Relaxed structures from a DFT study of the hcp Ti(0001) / hcp Ru(0001) junction

They can include metastable forms and reference structures, such as a clean host or a free molecule. Learned potentials proposed many of the starting structures, and made any amorphous part.

One of the parted halves (Ti65), relaxed in r2SCAN with the first 26 atoms held:
65
Lattice="10.7009 0 0 -5.3505 9.2673 0 0 0 34" pbc="T T F"
Ti 6.174 0.238 6.5
Ti 3.293 0.95 6.5
Ti 0.412 1.663 6.5
Ti 8.231 2.376 6.5
Ti 5.35 3.089 6.5
Ti 2.469 3.802 6.5
Ti -0.412 4.515 6.5
Ti 7.408 5.228 6.5
Ti 4.527 5.941 6.5
Ti 1.646 6.653 6.5
Ti -1.235 7.366 6.5
Ti -4.116 8.079 6.5
Ti 3.704 8.792 6.5
Ti 0 0 8.8
Ti 7.82 0.713 8.8
Ti 4.939 1.426 8.8
Ti 2.058 2.139 8.8
Ti -0.823 2.851 8.8
Ti 6.997 3.564 8.8
Ti 4.116 4.277 8.8
Ti 1.235 4.99 8.8
Ti -1.646 5.703 8.8
Ti 6.174 6.416 8.8
Ti 3.293 7.129 8.8
Ti 0.412 7.842 8.8
Ti -2.469 8.554 8.8
Ti 6.173 0.237 11.111
Ti 3.293 0.951 11.112
Ti 0.413 1.663 11.111
Ti 8.232 2.376 11.111
Ti 5.351 3.088 11.111
Ti 2.469 3.801 11.111
Ti -0.412 4.515 11.111
Ti 7.409 5.228 11.111
Ti 4.528 5.94 11.111
Ti 1.647 6.654 11.112
Ti -1.233 7.364 11.111
Ti -4.117 8.079 11.111
Ti 3.704 8.791 11.111
Ti -0.001 0.003 13.474
Ti 7.818 0.712 13.474
Ti 4.94 1.426 13.475
Ti 2.058 2.137 13.478
Ti -0.819 2.85 13.474
Ti 6.998 3.567 13.474
Ti 4.116 4.277 13.473
Ti 1.234 4.992 13.473
Ti -1.648 5.703 13.476
Ti 6.174 6.414 13.475
Ti 3.295 7.129 13.476
Ti 0.413 7.842 13.476
Ti -2.468 8.555 13.472
Ti 6.173 0.239 15.618
Ti 3.295 0.949 15.617
Ti 0.411 1.663 15.62
Ti 8.233 2.376 15.614
Ti 5.351 3.089 15.613
Ti 2.469 3.805 15.615
Ti -0.411 4.514 15.614
Ti 7.408 5.229 15.62
Ti 4.527 5.938 15.617
Ti 1.648 6.653 15.616
Ti -1.235 7.368 15.615
Ti -4.116 8.08 15.612
Ti 3.704 8.794 15.616

One of the parted halves (Ti65, net moment 32.9 μB), relaxed in r2SCAN with the first 26 atoms held:
65
Lattice="10.7009 0 0 -5.3505 9.2673 0 0 0 34" pbc="T T F"
Ti 6.174 0.238 6.5
Ti 3.293 0.95 6.5
Ti 0.412 1.663 6.5
Ti 8.231 2.376 6.5
Ti 5.35 3.089 6.5
Ti 2.469 3.802 6.5
Ti -0.412 4.515 6.5
Ti 7.408 5.228 6.5
Ti 4.527 5.941 6.5
Ti 1.646 6.653 6.5
Ti -1.235 7.366 6.5
Ti -4.116 8.079 6.5
Ti 3.704 8.792 6.5
Ti 0 0 8.8
Ti 7.82 0.713 8.8
Ti 4.939 1.426 8.8
Ti 2.058 2.139 8.8
Ti -0.823 2.851 8.8
Ti 6.997 3.564 8.8
Ti 4.116 4.277 8.8
Ti 1.235 4.99 8.8
Ti -1.646 5.703 8.8
Ti 6.174 6.416 8.8
Ti 3.293 7.129 8.8
Ti 0.412 7.842 8.8
Ti -2.469 8.554 8.8
Ti 6.173 0.237 11.136
Ti 3.292 0.95 11.136
Ti 0.411 1.662 11.136
Ti 8.231 2.375 11.136
Ti 5.35 3.088 11.136
Ti 2.468 3.801 11.136
Ti -0.413 4.515 11.136
Ti 7.408 5.227 11.136
Ti 4.526 5.94 11.136
Ti 1.646 6.652 11.136
Ti -1.235 7.365 11.136
Ti -4.117 8.078 11.136
Ti 3.704 8.791 11.136
Ti -0.002 0.003 13.512
Ti 7.815 0.714 13.511
Ti 4.936 1.426 13.511
Ti 2.056 2.139 13.511
Ti -0.825 2.85 13.511
Ti 6.999 3.566 13.511
Ti 4.112 4.28 13.511
Ti 1.233 4.991 13.512
Ti -1.65 5.706 13.512
Ti 6.17 6.414 13.511
Ti 3.293 7.13 13.512
Ti 0.411 7.842 13.511
Ti -2.469 8.556 13.511
Ti 6.171 0.237 15.703
Ti 3.29 0.951 15.703
Ti 0.412 1.665 15.704
Ti 8.231 2.375 15.703
Ti 5.35 3.09 15.7
Ti 2.469 3.801 15.703
Ti -0.415 4.515 15.701
Ti 7.407 5.228 15.704
Ti 4.526 5.941 15.705
Ti 1.646 6.653 15.702
Ti -1.234 7.367 15.703
Ti -4.116 8.078 15.7
Ti 3.702 8.793 15.702

One of the parted halves (Ru80), relaxed in r2SCAN with the first 32 atoms held:
80
Lattice="10.7009 0 0 -5.3505 9.2673 0 0 0 34" pbc="T T F"
Ru -0.711 1.721 24.368
Ru 1.964 1.721 24.368
Ru 4.639 1.721 24.368
Ru 7.315 1.721 24.368
Ru -2.049 4.038 24.368
Ru 0.627 4.038 24.368
Ru 3.302 4.038 24.368
Ru 5.977 4.038 24.368
Ru -3.386 6.355 24.368
Ru -0.711 6.355 24.368
Ru 1.964 6.355 24.368
Ru 4.639 6.355 24.368
Ru -4.724 8.672 24.368
Ru -2.049 8.672 24.368
Ru 0.627 8.672 24.368
Ru 3.302 8.672 24.368
Ru 0.627 0.949 26.512
Ru 3.302 0.949 26.512
Ru 5.977 0.949 26.512
Ru 8.652 0.949 26.512
Ru -0.711 3.266 26.512
Ru 1.964 3.266 26.512
Ru 4.639 3.266 26.512
Ru 7.315 3.266 26.512
Ru -2.049 5.583 26.512
Ru 0.627 5.583 26.512
Ru 3.302 5.583 26.512
Ru 5.977 5.583 26.512
Ru -3.386 7.9 26.512
Ru -0.711 7.9 26.512
Ru 1.964 7.9 26.512
Ru 4.639 7.9 26.512
Ru 0.626 0.948 17.996
Ru 3.302 0.948 17.997
Ru 5.978 0.948 17.997
Ru 8.652 0.948 17.997
Ru -0.71 3.265 17.997
Ru 1.965 3.265 17.996
Ru 4.639 3.265 17.997
Ru 7.314 3.265 17.997
Ru -2.048 5.582 17.997
Ru 0.627 5.581 17.997
Ru 3.302 5.582 17.996
Ru 5.977 5.581 17.997
Ru -3.386 7.898 17.997
Ru -0.711 7.899 17.997
Ru 1.964 7.898 17.997
Ru 4.64 7.899 17.997
Ru -0.711 1.721 20.066
Ru 1.964 1.721 20.066
Ru 4.64 1.721 20.065
Ru 7.315 1.722 20.066
Ru -2.048 4.038 20.066
Ru 0.627 4.038 20.066
Ru 3.302 4.038 20.066
Ru 5.977 4.038 20.066
Ru -3.386 6.355 20.066
Ru -0.711 6.355 20.066
Ru 1.965 6.355 20.066
Ru 4.64 6.355 20.066
Ru -4.724 8.672 20.066
Ru -2.048 8.672 20.066
Ru 0.627 8.672 20.067
Ru 3.302 8.672 20.065
Ru 0.626 0.948 22.225
Ru 3.301 0.948 22.225
Ru 5.977 0.948 22.225
Ru 8.652 0.948 22.225
Ru -0.712 3.265 22.225
Ru 1.964 3.265 22.225
Ru 4.639 3.265 22.225
Ru 7.314 3.265 22.225
Ru -2.049 5.581 22.225
Ru 0.626 5.582 22.225
Ru 3.301 5.582 22.225
Ru 5.977 5.582 22.225
Ru -3.387 7.898 22.225
Ru -0.711 7.898 22.225
Ru 1.964 7.898 22.225
Ru 4.639 7.898 22.225
